Relaxed structures from a DFT study of these cases:
- bis(ethylbenzene)molybdenum adsorbed on a full inhibitor layer of 3-hexyne (bound by hexyne → C6H9* + ½ H2; 2.8 per nm²) on bare TiN(100)
- bis(ethylbenzene)molybdenum adsorbed on a full inhibitor layer of 3-hexyne (bound by hexyne → C6H9* + ½ H2; 2.8 per nm²), less one molecule per cell, on bare TiN(100)
- the reaction Mo(PhEt)2 → C16H19Mo* + H* (by C-H scission, on the surface's metal atoms; Mo(PhEt)2 = bis(ethylbenzene)molybdenum) at a full inhibitor layer of 3-hexyne (bound by hexyne → C6H9* + ½ H2; 2.8 per nm²), less one molecule per cell, on bare TiN(100)
- the reaction Mo(PhEt)2 → Mo(PhEt)* + PhEt* (Mo(PhEt)2 = bis(ethylbenzene)molybdenum) at a full inhibitor layer of 3-hexyne (bound by hexyne → C6H9* + ½ H2; 2.8 per nm²), less one molecule per cell, on bare TiN(100)

They can include metastable forms and reference structures, such as a clean host or a free molecule. Learned potentials proposed many of the starting structures, and made any amorphous part.

A slab (C24H36N80Ti80), relaxed in r2SCAN+rVV10 with the first 80 atoms held:
220
Lattice="13.3585 0 0 0 13.3585 0 0 0 25" pbc="T T F"
N 0 0 6
N 6.679 0 6
Ti 4.676 0.668 6
Ti 11.355 0.668 6
N 2.672 1.336 6
N 9.351 1.336 6
Ti 0.668 2.004 6
Ti 7.347 2.004 6
N 5.343 2.672 6
N 12.023 2.672 6
Ti 3.34 3.34 6
Ti 10.019 3.34 6
N 1.336 4.008 6
N 8.015 4.008 6
Ti 6.011 4.676 6
Ti 12.691 4.676 6
N 4.008 5.343 6
N 10.687 5.343 6
Ti 2.004 6.011 6
Ti 8.683 6.011 6
N 0 6.679 6
N 6.679 6.679 6
Ti 4.676 7.347 6
Ti 11.355 7.347 6
N 2.672 8.015 6
N 9.351 8.015 6
Ti 0.668 8.683 6
Ti 7.347 8.683 6
N 5.343 9.351 6
N 12.023 9.351 6
Ti 3.34 10.019 6
Ti 10.019 10.019 6
N 1.336 10.687 6
N 8.015 10.687 6
Ti 6.011 11.355 6
Ti 12.691 11.355 6
N 4.008 12.023 6
N 10.687 12.023 6
Ti 2.004 12.691 6
Ti 8.683 12.691 6
Ti 0 0 8.112
Ti 6.679 0 8.112
N 4.676 0.668 8.112
N 11.355 0.668 8.112
Ti 2.672 1.336 8.112
Ti 9.351 1.336 8.112
N 0.668 2.004 8.112
N 7.347 2.004 8.112
Ti 5.343 2.672 8.112
Ti 12.023 2.672 8.112
N 3.34 3.34 8.112
N 10.019 3.34 8.112
Ti 1.336 4.008 8.112
Ti 8.015 4.008 8.112
N 6.011 4.676 8.112
N 12.691 4.676 8.112
Ti 4.008 5.343 8.112
Ti 10.687 5.343 8.112
N 2.004 6.011 8.112
N 8.683 6.011 8.112
Ti 0 6.679 8.112
Ti 6.679 6.679 8.112
N 4.676 7.347 8.112
N 11.355 7.347 8.112
Ti 2.672 8.015 8.112
Ti 9.351 8.015 8.112
N 0.668 8.683 8.112
N 7.347 8.683 8.112
Ti 5.343 9.351 8.112
Ti 12.023 9.351 8.112
N 3.34 10.019 8.112
N 10.019 10.019 8.112
Ti 1.336 10.687 8.112
Ti 8.015 10.687 8.112
N 6.011 11.355 8.112
N 12.691 11.355 8.112
Ti 4.008 12.023 8.112
Ti 10.687 12.023 8.112
N 2.004 12.691 8.112
N 8.683 12.691 8.112
N 6.68 0.001 10.246
N 13.35 0.004 10.241
Ti 4.7 0.655 10.221
Ti 11.334 0.694 10.243
N 2.673 1.339 10.238
Ti 0.643 2.01 10.222
Ti 7.369 1.988 10.23
N 5.351 2.673 10.237
N 12.023 2.671 10.249
Ti 10.045 3.337 10.249
Ti 3.346 3.355 10.22
N 1.333 4.009 10.237
N 8.019 4.007 10.247
Ti 5.992 4.7 10.218
Ti 12.667 4.667 10.214
N 4.004 5.347 10.242
Ti 2.026 6.008 10.231
Ti 8.687 6.013 10.249
N 0.007 6.678 10.233
Ti 4.691 7.339 10.238
Ti 11.351 7.332 10.227
N 2.675 8.016 10.245
N 9.343 8.014 10.247
Ti 0.665 8.693 10.215
Ti 7.317 8.68 10.238
N 5.342 9.353 10.247
N 12.013 9.351 10.237
Ti 3.368 10.011 10.229
Ti 9.995 10.022 10.237
N 1.344 10.687 10.238
Ti 6.037 11.356 10.239
Ti 12.689 11.359 10.219
N 4.014 12.021 10.242
N 10.679 12.029 10.247
Ti 2.001 12.689 10.216
Ti 8.661 12.695 10.239
N 9.352 1.336 10.26
N 10.683 5.343 10.259
N 6.686 6.676 10.258
N 8.015 10.68 10.259
Ti 2.672 1.336 12.219
Ti 5.344 2.672 12.222
Ti 1.335 4.011 12.224
Ti 8.027 4.022 12.241
Ti 0.004 6.696 12.229
Ti 2.675 8.016 12.238
Ti 9.35 8.007 12.243
Ti 12.024 9.357 12.223
Ti 1.335 10.689 12.228
Ti 4.007 12.025 12.233
Ti 10.686 12.024 12.241
Ti 0.004 13.357 12.231
N 0.686 1.997 12.35
N 7.34 2.035 12.313
N 6.017 4.648 12.295
N 12.72 4.697 12.276
N 4.665 7.365 12.332
N 7.353 8.654 12.319
N 6.004 11.379 12.324
N 8.688 12.666 12.328
Ti 6.672 0.01 12.396
N 4.66 0.675 12.356
N 11.363 0.662 12.373
Ti 9.331 1.333 12.376
Ti 12.031 2.668 12.399
N 3.333 3.326 12.366
N 10.006 3.339 12.372
Ti 3.989 5.334 12.392
Ti 10.725 5.327 12.364
N 1.992 6.017 12.37
N 8.691 6.008 12.371
Ti 6.641 6.655 12.369
N 11.358 7.361 12.354
N 0.667 8.69 12.385
Ti 5.339 9.355 12.399
N 3.326 10.026 12.37
N 10.028 10.014 12.367
Ti 7.998 10.672 12.37
N 12.69 11.357 12.387
N 2.003 12.692 12.389
C 6.679 0.23 14.638
C 12.292 2.912 14.626
C 4.035 5.37 14.637
C 5.428 9.511 14.638
H 13.24 6.229 14.651
C 7.853 0.668 14.837
C 9.168 1.018 14.825
H 7.188 4.151 14.825
H 8.497 5.356 14.784
C 5.197 5.841 14.834
C 6.507 6.201 14.821
H 8.855 8.346 14.797
C 6.615 9.921 14.834
C 7.917 10.306 14.833
H 9.966 12.363 14.814
C 11.736 4.032 14.862
C 11.282 5.311 14.885
H 11.903 7.394 14.868
H 11.19 0.277 14.964
H 9.425 2.057 15.04
H 2.008 4.776 14.988
H 9.989 9.695 15.018
H 13.005 0.957 15.145
H 6.746 7.229 15.096
H 8.098 11.359 15.056
H 4.688 0.573 15.244
H 3.483 2.76 15.249
C 7.515 5.131 15.197
C 12.285 6.418 15.168
H 5.164 12.25 15.248
H 0.8 2.241 15.296
H 10.289 5.486 15.292
H 3.85 8.254 15.273
C 8.993 9.329 15.274
H 3.481 9.961 15.31
C 10.188 13.34 15.264
C 13.105 1.995 15.485
C 2.961 4.842 15.532
C 4.272 9.233 15.538
C 5.514 13.258 15.508
C 3.332 3.461 16.075
H 12.545 6.47 16.232
H 7.623 5.022 16.282
H 10.186 13.185 16.349
H 2.786 5.531 16.366
H 8.967 9.144 16.353
H 4.263 3.51 16.642
H 2.548 3.067 16.726
C 12.805 2.087 16.975
C 4.612 9.266 17.025
C 5.804 13.337 17.003
H 11.764 1.825 17.175
H 6.153 0.977 17.274
H 12.964 3.106 17.333
H 5.358 8.505 17.26
H 5.026 10.238 17.301
H 6.585 12.623 17.276
H 0.086 1.415 17.551
H 3.728 9.081 17.64
H 4.912 13.112 17.593

A slab (C40H56MoN80Ti80), relaxed in r2SCAN+rVV10 with the first 80 atoms held:
257
Lattice="13.3585 0 0 0 13.3585 0 0 0 30" pbc="T T F"
N 0 0 6
N 6.679 0 6
Ti 4.676 0.668 6
Ti 11.355 0.668 6
N 2.672 1.336 6
N 9.351 1.336 6
Ti 0.668 2.004 6
Ti 7.347 2.004 6
N 5.343 2.672 6
N 12.023 2.672 6
Ti 3.34 3.34 6
Ti 10.019 3.34 6
N 1.336 4.008 6
N 8.015 4.008 6
Ti 6.011 4.676 6
Ti 12.691 4.676 6
N 4.008 5.343 6
N 10.687 5.343 6
Ti 2.004 6.011 6
Ti 8.683 6.011 6
N 0 6.679 6
N 6.679 6.679 6
Ti 4.676 7.347 6
Ti 11.355 7.347 6
N 2.672 8.015 6
N 9.351 8.015 6
Ti 0.668 8.683 6
Ti 7.347 8.683 6
N 5.343 9.351 6
N 12.023 9.351 6
Ti 3.34 10.019 6
Ti 10.019 10.019 6
N 1.336 10.687 6
N 8.015 10.687 6
Ti 6.011 11.355 6
Ti 12.691 11.355 6
N 4.008 12.023 6
N 10.687 12.023 6
Ti 2.004 12.691 6
Ti 8.683 12.691 6
Ti 0 0 8.112
Ti 6.679 0 8.112
N 4.676 0.668 8.112
N 11.355 0.668 8.112
Ti 2.672 1.336 8.112
Ti 9.351 1.336 8.112
N 0.668 2.004 8.112
N 7.347 2.004 8.112
Ti 5.343 2.672 8.112
Ti 12.023 2.672 8.112
N 3.34 3.34 8.112
N 10.019 3.34 8.112
Ti 1.336 4.008 8.112
Ti 8.015 4.008 8.112
N 6.011 4.676 8.112
N 12.691 4.676 8.112
Ti 4.008 5.343 8.112
Ti 10.687 5.343 8.112
N 2.004 6.011 8.112
N 8.683 6.011 8.112
Ti 0 6.679 8.112
Ti 6.679 6.679 8.112
N 4.676 7.347 8.112
N 11.355 7.347 8.112
Ti 2.672 8.015 8.112
Ti 9.351 8.015 8.112
N 0.668 8.683 8.112
N 7.347 8.683 8.112
Ti 5.343 9.351 8.112
Ti 12.023 9.351 8.112
N 3.34 10.019 8.112
N 10.019 10.019 8.112
Ti 1.336 10.687 8.112
Ti 8.015 10.687 8.112
N 6.011 11.355 8.112
N 12.691 11.355 8.112
Ti 4.008 12.023 8.112
Ti 10.687 12.023 8.112
N 2.004 12.691 8.112
N 8.683 12.691 8.112
N 6.679 0 10.241
N 13.346 0.003 10.242
Ti 4.702 0.656 10.218
Ti 11.339 0.701 10.239
N 2.671 1.339 10.239
Ti 0.631 2.011 10.219
Ti 7.367 1.992 10.224
N 5.346 2.671 10.234
Ti 10.041 3.306 10.224
Ti 3.34 3.356 10.225
N 1.337 4.007 10.237
N 8.019 4.006 10.231
Ti 5.992 4.691 10.207
Ti 12.686 4.656 10.224
N 4.004 5.343 10.249
N 10.68 5.342 10.236
Ti 2.019 6.019 10.234
Ti 8.665 6.017 10.223
Ti 4.692 7.334 10.248
Ti 11.382 7.359 10.209
N 9.344 8.015 10.237
Ti 7.314 8.689 10.226
N 5.343 9.351 10.245
Ti 3.363 10.001 10.231
Ti 10.001 10.024 10.229
Ti 12.693 11.346 10.221
Ti 6.037 11.351 10.232
N 4.015 12.019 10.241
N 10.681 12.033 10.248
Ti 1.998 12.691 10.217
Ti 8.66 12.705 10.236
N 9.349 1.332 10.254
N 12.019 2.675 10.256
N 0.009 6.677 10.259
N 6.68 6.678 10.251
N 2.678 8.014 10.272
Ti 0.671 8.689 10.331
N 12.021 9.355 10.26
N 1.345 10.686 10.264
N 8.019 10.686 10.253
Ti 13.343 0.022 12.237
Ti 2.677 1.328 12.219
Ti 5.344 2.668 12.218
Ti 1.344 3.982 12.235
Ti 8.026 4.02 12.224
Ti 10.672 5.342 12.218
Ti 9.337 8.005 12.221
Ti 4.027 12.023 12.231
Ti 10.684 12.039 12.237
N 0.668 1.998 12.337
N 7.335 2.036 12.303
N 6.03 4.647 12.26
N 12.693 4.679 12.324
N 2.026 5.968 12.341
N 8.692 6.011 12.338
Ti 13.338 6.628 12.343
Ti 6.666 6.653 12.347
N 11.313 7.326 12.325
Ti 2.745 7.995 12.322
N 7.366 8.66 12.307
Ti 11.962 9.375 12.314
Ti 1.367 10.763 12.287
N 6.01 11.382 12.319
N 8.687 12.675 12.327
Ti 6.666 0.008 12.388
N 4.661 0.677 12.357
N 11.35 0.671 12.379
Ti 9.317 1.33 12.38
N 3.335 3.315 12.369
N 10.004 3.35 12.368
Ti 4.006 5.304 12.425
N 4.683 7.352 12.366
N 0.681 8.707 12.377
Ti 5.37 9.366 12.413
N 3.362 10.038 12.369
N 10.021 10.021 12.365
Ti 8.01 10.684 12.353
N 12.676 11.386 12.361
N 2.008 12.703 12.388
Ti 11.993 2.694 12.489
Mo 0.52 8.399 14.267
H 7.453 4.1 14.521
C 6.63 0.183 14.634
H 0.878 3.699 14.625
C 4.333 5.138 14.648
C 5.625 9.472 14.619
C 12.208 3.04 14.665
H 0.107 12.158 14.721
C 7.779 0.688 14.798
C 9.068 1.126 14.762
H 8.765 5.306 14.757
C 5.447 5.739 14.812
H 12.368 5.8 14.766
C 6.739 6.128 14.81
C 6.779 9.979 14.813
C 8.049 10.432 14.849
H 0.714 1.99 14.942
H 9.227 2.191 14.944
H 9.027 8.503 14.891
H 10.11 12.577 14.884
C 7.754 5.024 15.047
H 10.141 9.881 14.984
H 8.19 11.497 15.031
H 2.439 12.978 14.998
H 11.134 0.649 15.142
H 1.48 5.718 15.132
C 0.278 2.96 15.198
H 2.914 3.64 15.181
C 12.877 6.643 15.226
H 6.993 7.128 15.166
H 5.095 12.186 15.177
C 10.149 0.225 15.326
H 4.334 7.99 15.339
C 9.163 9.514 15.302
H 4.69 0.519 15.392
H 11.119 7.898 15.362
C 11.313 3.413 15.535
C 0.914 6.566 15.486
H 3.686 9.593 15.452
C 5.5 13.148 15.52
C 12.167 7.809 15.607
C 4.607 9.016 15.607
C 3.613 4.314 15.681
C 0.439 12.576 15.67
C 1.749 13.012 15.835
H 5.199 2.846 15.911
H 7.789 4.723 16.097
C 1.565 7.611 16.187
H 3.007 4.955 16.329
H 10.392 5.89 16.324
C 12.837 8.867 16.277
H 10.036 0.088 16.409
H 2.623 7.533 16.395
H 9.178 9.401 16.393
C 4.578 3.495 16.538
C 10.505 3.734 16.524
H 12.296 9.764 16.55
C 0.856 8.759 16.604
H 11.91 12.225 16.621
C 0.462 3.237 16.682
C 12.92 12.594 16.747
H 0.154 4.252 16.94
H 1.502 3.098 16.981
C 5.901 13.04 16.989
C 2.166 0.109 17.081
H 10.018 2.922 17.065
H 5.249 4.151 17.097
C 10.311 5.117 17.088
C 5.073 9.077 17.058
H 2.549 9.956 17.13
H 6.717 12.323 17.1
H 3.183 0.455 17.218
H 5.993 8.5 17.182
H 13.211 2.544 17.263
H 4.038 2.867 17.251
H 6.249 0.648 17.363
H 5.283 10.107 17.357
H 1.004 10.735 17.378
C 1.526 9.786 17.467
H 9.34 5.221 17.574
H 5.069 12.703 17.61
H 4.326 8.67 17.744
H 11.075 5.336 17.842
C 13.328 13.037 18.005
C 1.285 0.118 18.155
H 11.184 1.362 18.396
C 1.538 9.35 18.934
H 11.595 12.304 19.003
H 1.622 0.467 19.126
H 2.068 8.404 19.061
C 12.364 13.066 19.157
C 11.7 1.077 19.315
H 0.521 9.212 19.306
H 12.443 1.849 19.523
H 2.03 10.103 19.555
H 10.975 1.072 20.131
H 12.889 12.806 20.081
